Relaxed structures from a DFT study of gaseous SiMeI; name: iodo(methyl)silicon

They can include metastable forms and fragments. An ion may have rearranged or come apart. Learned potentials proposed many of the starting structures.

The neutral form of SiMeI (1 C, 3 H, 1 I and 1 Si atoms, singlet), relaxed in ωB97X-D3(BJ):
6
pbc="F F F"
Si 0.719 -0.776 -0.998
C -0.479 0.406 -0.141
H 0.079 1.186 0.388
H -1.073 -0.123 0.612
H -1.151 0.877 -0.863
I 1.906 -1.57 1.003

The cation of SiMeI (1 C, 3 H, 1 I and 1 Si atoms, charge +1, doublet), relaxed in ωB97X-D3(BJ):
6
pbc="F F F"
Si 0.726 -0.766 -0.687
C -0.541 0.46 -0.136
H -0.012 1.281 0.361
H -1.189 -0.041 0.593
H -1.128 0.836 -0.974
I 2.144 -1.772 0.844

The anion of SiMeI (1 C, 3 H, 1 I and 1 Si atoms, charge -1, doublet), relaxed in ωB97X-D3(BJ):
6
pbc="F F F"
Si 0.769 -0.821 -1.022
C -0.48 0.399 -0.17
H 0.031 1.21 0.362
H -1.134 -0.111 0.546
H -1.11 0.846 -0.951
I 1.924 -1.523 1.234
